Relaxed crystal structures

Ga3AlAs4 (I-42m), relaxed in r2SCAN+rVV10:
{"group": "I-42m", "cell": {"a": 5.652, "c": 11.3}, "sites": [["Al", "2a", 0, 0, 0], ["Ga", "2b", 0, 0, 0.5], ["Ga", "4d", 0, 0.5, 0.25], ["As", "8i", 0.2501, 0.2501, 0.1249]]}

Ga3Mo2Se7 (P-6), relaxed in r2SCAN+rVV10:
{"group": "P-6", "cell": {"a": 6.565, "c": 15.137}, "sites": [["Mo", "1a", 0, 0, 0], ["Mo", "3j", 0.5013, -0.0004, 0], ["Se", "2h", "1/3", "2/3", 0.1104], ["Se", "6l", 0.8312, 0.6665, 0.1099], ["Ga", "6l", 0.3333, 0.0005, 0.4196], ["Se", "6l", 0.6657, -0.0009, 0.3442]]}

Ga3Mo4Se11 (P321), relaxed in r2SCAN+rVV10:
{"group": "P321", "cell": {"a": 6.582, "c": 21.681}, "sites": [["Mo", "2d", "1/3", "2/3", 0.1513], ["Mo", "6g", 0.834, 0.6665, 0.1514], ["Se", "2d", "2/3", "1/3", 0.0747], ["Se", "6g", 0.166, 0.3332, 0.0746], ["Se", "2d", "2/3", "1/3", 0.2283], ["Se", "6g", 0.1652, 0.3333, 0.2279], ["Ga", "6g", 0.3331, 0, 0.4439], ["Se", "6g", 0.6666, 0.0006, 0.3914]]}

GaRe2Se5 (P-1), relaxed in r2SCAN+rVV10:
{"group": "P-1", "cell": {"a": 6.593, "b": 6.697, "c": 27.871, "alpha": 95.58, "beta": 89.18, "gamma": 118.99}, "sites": [["Re", "2i", 0.0119, 0.2085, 0.0007], ["Re", "2i", 0.433, 0.1835, 0.0019], ["Re", "2i", 0.6904, 0.119, 0.2349], ["Re", "2i", 0.1117, 1.094, 0.2365], ["Re", "2i", 0.6664, 0.7018, 0.2337], ["Re", "2i", 0.2457, 0.7268, 0.2323], ["Se", "2i", 0.1578, 0.0919, 0.0679], ["Se", "2i", 0.6956, 0.1374, 0.0602], ["Se", "2i", 0.1918, 0.6186, 0.0455], ["Se", "2i", 0.6545, 0.5893, 0.0517], ["Se", "2i", 0.8352, 1.0025, 0.3022], ["Se", "2i", 0.3744, 1.0465, 0.2946], ["Se", "2i", 0.8708, 0.5296, 0.2796], ["Se", "2i", 0.3326, 0.4994, 0.2861], ["Se", "2i", 0.521, 0.8184, 0.1664], ["Se", "2i", 0.9831, 0.7735, 0.1742], ["Se", "2i", 0.4866, 0.2918, 0.1889], ["Se", "2i", 0.0243, 0.321, 0.1827], ["Ga", "2i", 0.4967, 0.48, 0.4563], ["Ga", "2i", 0.8282, 0.1476, 0.4566], ["Ga", "2i", 0.1615, 0.8107, 0.456], ["Se", "2i", 0.8229, 0.4591, 0.4156], ["Se", "2i", 0.4917, 0.7946, 0.4163], ["Se", "2i", 0.1572, 0.1279, 0.417]]}

Ga3Mo4TeSe10 (P321), no spin, relaxed in r2SCAN+rVV10:
{"group": "P321", "cell": {"a": 6.621, "c": 21.884}, "sites": [["Mo", "2d", "1/3", "2/3", 0.1551], ["Mo", "6g", 0.8358, 0.6699, 0.1557], ["Te", "2d", "2/3", "1/3", 0.0693], ["Se", "6g", 0.1656, 0.3325, 0.0798], ["Se", "2d", "2/3", "1/3", 0.2302], ["Se", "6g", 0.1658, 0.3347, 0.2313], ["Ga", "6g", 0.3331, 0, 0.4444], ["Se", "6g", 0.6666, 0.0007, 0.3929]]}

Ga3Mo4Se10S (P321), relaxed in r2SCAN+rVV10:
{"group": "P321", "cell": {"a": 6.555, "c": 21.622}, "sites": [["Mo", "2d", "1/3", "2/3", 0.1498], ["Mo", "6g", 0.8324, 0.6632, 0.1498], ["S", "2d", "2/3", "1/3", 0.0801], ["Se", "6g", 0.1662, 0.3336, 0.0726], ["Se", "2d", "2/3", "1/3", 0.2284], ["Se", "6g", 0.1649, 0.3327, 0.2265], ["Ga", "6g", 0.3331, 0, 0.4437], ["Se", "6g", 0.6666, 0.0005, 0.3908]]}

Ga3Mo4Se10S (P321), no spin, relaxed in r2SCAN+rVV10:
{"group": "P321", "cell": {"a": 6.555, "c": 21.7}, "sites": [["Mo", "2d", "1/3", "2/3", 0.1517], ["Mo", "6g", 0.8324, 0.6632, 0.1517], ["Se", "2d", "2/3", "1/3", 0.0735], ["Se", "6g", 0.1658, 0.3329, 0.0751], ["S", "2d", "2/3", "1/3", 0.2212], ["Se", "6g", 0.1649, 0.333, 0.2285], ["Ga", "6g", 0.333, -0.0001, 0.4439], ["Se", "6g", 0.6665, 0.0008, 0.3912]]}

Ga3WMo3Se11 (P321), relaxed in r2SCAN+rVV10:
{"group": "P321", "cell": {"a": 6.581, "c": 21.692}, "sites": [["W", "2d", "1/3", "2/3", 0.1513], ["Mo", "6g", 0.8335, 0.6655, 0.1514], ["Se", "2d", "2/3", "1/3", 0.0746], ["Se", "6g", 0.1661, 0.3334, 0.0747], ["Se", "2d", "2/3", "1/3", 0.2285], ["Se", "6g", 0.1653, 0.3334, 0.2279], ["Ga", "6g", 0.3331, 0, 0.4439], ["Se", "6g", 0.6666, 0.0006, 0.3914]]}

Ga3W2Mo2Se11 (C2), relaxed in r2SCAN+rVV10:
{"group": "C2", "cell": {"a": 11.396, "b": 6.58, "c": 21.75, "beta": 85.85}, "sites": [["W", "4c", 0.3124, 0, 0.1515], ["W", "4c", 0.0628, 0.2495, 0.1515], ["Mo", "4c", 0.3125, 0.4981, 0.1516], ["Mo", "4c", 0.062, 0.7471, 0.1516], ["Se", "4c", 0.1566, 0.4984, 0.0747], ["Se", "4c", 0.1561, -0.0017, 0.0748], ["Se", "4c", 0.4063, 0.2486, 0.0747], ["Se", "4c", 0.4064, 0.7493, 0.0748], ["Se", "4c", 0.1358, 0.498, 0.2284], ["Se", "4c", 0.1346, -0.0022, 0.228], ["Se", "4c", 0.385, 0.2487, 0.2286], ["Se", "4c", 0.3853, 0.7501, 0.2281], ["Ga", "4c", 0.0077, 0.2595, 0.4438], ["Ga", "4c", 0.1741, 0.7584, 0.4432], ["Ga", "4c", 0.3414, 0.2585, 0.4447], ["Se", "4c", 0.014, 0.5926, 0.391], ["Se", "4c", 0.3485, 0.5901, 0.3917], ["Se", "4c", 0.1825, 0.0936, 0.3917]]}

Ga3Ir4As3Se6 (R-3), relaxed in r2SCAN+rVV10:
{"group": "R-3", "cell": {"a": 12.104, "c": 14.984}, "sites": [["Ir", "6c", 0, 0, 0.2469], ["Ir", "18f", 0.166, 0.3265, 0.0818], ["As", "18f", 0.8331, 0.0084, 0.1624], ["Se", "18f", 0.9303, 0.2125, 0.0695], ["Ga", "18f", 0.9384, 0.2062, 0.559], ["Se", "18f", 0.8366, 0.0206, 0.6628]]}

Ga3Ir4As3Se6 (R3), no spin, relaxed in r2SCAN+rVV10:
{"group": "R3", "cell": {"a": 12.134, "c": 14.946}, "sites": [["Ir", "3a", 0, 0, 0.25], ["Ir", "3a", 0, 0, 0.7501], ["Ir", "9b", 0.1744, 0.3331, 0.0844], ["Ir", "9b", 0.8382, 0.6653, 0.9177], ["As", "9b", 0.8367, 0.0133, 0.1616], ["Ga", "9b", 0.1592, 0.9957, 0.8428], ["Se", "9b", 0.9338, 0.2113, 0.0656], ["Se", "9b", 0.0751, 0.7868, 0.9271], ["Ga", "9b", 0.9421, 0.2132, 0.5619], ["As", "9b", 0.0659, 0.7905, 0.442], ["Se", "9b", 0.8398, 0.0268, 0.669], ["Se", "9b", 0.1636, 0.9807, 0.34]]}

Ga3Mo4Se10S (P321), relaxed in r2SCAN+rVV10:
{"group": "P321", "cell": {"a": 6.558, "c": 21.5}, "sites": [["Mo", "2d", "1/3", "2/3", 0.1529], ["Mo", "6g", 0.8334, 0.6668, 0.1529], ["Se", "2d", "2/3", "1/3", 0.0753], ["Se", "6g", 0.1667, 0.3334, 0.0754], ["Se", "2d", "2/3", "1/3", 0.23], ["Se", "6g", 0.1667, 0.3335, 0.2305], ["Ga", "6g", 0.339, 0.005, 0.4433], ["S", "2d", "2/3", "1/3", 0.3982], ["Se", "2d", "1/3", "2/3", 0.3898], ["Se", "2c", 0, 0, 0.3904]]}

Ga3Mo4Se10S (P3), relaxed in r2SCAN+rVV10:
{"group": "P3", "cell": {"a": 6.558, "c": 21.475}, "sites": [["Mo", "1b", "1/3", "2/3", 0.153], ["Mo", "3d", 0.8319, 0.6637, 0.1527], ["Se", "1c", "2/3", "1/3", 0.0738], ["Se", "3d", 0.1666, 0.3333, 0.0755], ["S", "1c", "2/3", "1/3", 0.2222], ["Se", "3d", 0.1666, 0.3332, 0.2307], ["Mo", "1c", "2/3", "1/3", 0.8459], ["Mo", "3d", 0.1652, 0.3303, 0.8461], ["Se", "1a", 0, 0, 0.9251], ["Se", "3d", 0.4998, -0.0003, 0.9234], ["S", "1a", 0, 0, 0.7766], ["Se", "3d", 0.5, 0, 0.7683], ["Ga", "3d", 0.3335, -0.0003, 0.4428], ["Ga", "3d", 0.3334, -0.0003, 0.5561], ["Se", "1a", 0, 0, 0.3896], ["Se", "1b", "1/3", "2/3", 0.3892], ["Se", "1c", "2/3", "1/3", 0.3897], ["Se", "1a", 0, 0, 0.6091], ["Se", "1b", "1/3", "2/3", 0.6096], ["Se", "1c", "2/3", "1/3", 0.6094]]}
